Relaxed structures from a DFT study of atomic Si adsorbed on Al/Rh-terminated RhAl(110)

They can include metastable forms and reference structures, such as a clean host or a free molecule. Learned potentials proposed many of the starting structures, and made any amorphous part.

A slab (Al32Rh32Si), relaxed in rev-vdW-DF2 with the first 32 atoms held:
65
Lattice="10.3569 0 0 -3.4523 9.7646 0 0 0 22.5" pbc="T T F"
Rh 0.863 1.221 6
Al 3.452 1.221 6
Rh 6.042 1.221 6
Al 8.631 1.221 6
Al 0 3.662 6
Rh 2.589 3.662 6
Al 5.178 3.662 6
Rh 7.768 3.662 6
Rh -0.863 6.103 6
Al 1.726 6.103 6
Rh 4.315 6.103 6
Al 6.905 6.103 6
Al -1.726 8.544 6
Rh 0.863 8.544 6
Al 3.452 8.544 6
Rh 6.042 8.544 6
Al 0 0 8.114
Rh 2.589 0 8.114
Al 5.178 0 8.114
Rh 7.768 0 8.114
Rh -0.863 2.441 8.114
Al 1.726 2.441 8.114
Rh 4.315 2.441 8.114
Al 6.905 2.441 8.114
Al -1.726 4.882 8.114
Rh 0.863 4.882 8.114
Al 3.452 4.882 8.114
Rh 6.042 4.882 8.114
Rh -2.589 7.324 8.114
Al 0 7.324 8.114
Rh 2.589 7.324 8.114
Al 5.179 7.324 8.114
Rh 0.835 1.234 10.206
Al 3.457 1.217 10.242
Rh 6.043 1.219 10.182
Al 8.614 1.197 10.226
Rh 7.79 3.64 10.206
Rh 2.567 3.683 10.206
Al 5.178 3.662 10.242
Rh -0.836 6.089 10.206
Al 1.743 6.127 10.226
Rh 4.313 6.105 10.182
Al 6.9 6.106 10.242
Al -1.726 8.544 10.242
Rh 0.866 8.543 10.182
Rh 6.039 8.545 10.182
Al 0 3.662 10.263
Al 3.452 8.544 10.259
Rh 4.333 2.442 12.244
Rh 6.023 4.883 12.244
Rh -2.596 7.341 12.244
Rh -0.858 9.748 12.244
Rh 7.784 0.023 12.257
Rh 2.572 7.301 12.258
Al 1.812 2.381 12.369
Rh -0.857 2.45 12.365
Rh 0.856 4.873 12.364
Al 8.545 4.943 12.37
Al 5.172 7.328 12.445
Al 1.731 9.761 12.445
Al 6.887 2.443 12.476
Al 3.469 4.882 12.475
Al -0.007 7.339 12.476
Al -3.446 9.749 12.475
Si 0 3.662 14.116

A slab (Al32Rh32Si), relaxed in rev-vdW-DF2 with the first 32 atoms held:
65
Lattice="10.3569 0 0 -3.4523 9.7646 0 0 0 22.5" pbc="T T F"
Rh 0.863 1.221 6
Al 3.452 1.221 6
Rh 6.042 1.221 6
Al 8.631 1.221 6
Al 0 3.662 6
Rh 2.589 3.662 6
Al 5.178 3.662 6
Rh 7.768 3.662 6
Rh -0.863 6.103 6
Al 1.726 6.103 6
Rh 4.315 6.103 6
Al 6.905 6.103 6
Al -1.726 8.544 6
Rh 0.863 8.544 6
Al 3.452 8.544 6
Rh 6.042 8.544 6
Al 0 0 8.114
Rh 2.589 0 8.114
Al 5.178 0 8.114
Rh 7.768 0 8.114
Rh -0.863 2.441 8.114
Al 1.726 2.441 8.114
Rh 4.315 2.441 8.114
Al 6.905 2.441 8.114
Al -1.726 4.882 8.114
Rh 0.863 4.882 8.114
Al 3.452 4.882 8.114
Rh 6.042 4.882 8.114
Rh -2.589 7.324 8.114
Al 0 7.324 8.114
Rh 2.589 7.324 8.114
Al 5.179 7.324 8.114
Rh 0.863 1.221 10.187
Al 3.447 1.237 10.241
Rh 6.041 1.22 10.184
Al 8.636 1.204 10.241
Rh 7.749 3.635 10.159
Rh 2.554 3.687 10.216
Al 5.161 3.66 10.241
Rh -0.863 6.103 10.194
Rh 4.316 6.103 10.186
Al 3.47 8.545 10.241
Rh 6.078 8.519 10.216
Rh 0.881 8.57 10.159
Al -0.002 3.667 10.283
Al 1.72 6.103 10.283
Al 6.911 6.103 10.282
Al -1.724 8.539 10.283
Rh 4.292 2.457 12.248
Rh 4.339 9.748 12.248
Rh 2.587 0.063 12.255
Rh 9.496 2.377 12.255
Al 8.486 4.677 12.284
Rh 5.981 4.862 12.255
Rh 2.65 7.343 12.255
Al 0.144 7.527 12.284
Rh 0.752 4.961 12.397
Rh -2.478 7.245 12.397
Al 5.217 0.054 12.464
Al 6.867 2.388 12.464
Al 1.706 2.487 12.452
Al 3.403 4.887 12.451
Al 5.228 7.319 12.451
Al -3.432 9.719 12.452
Si -0.864 6.103 13.989
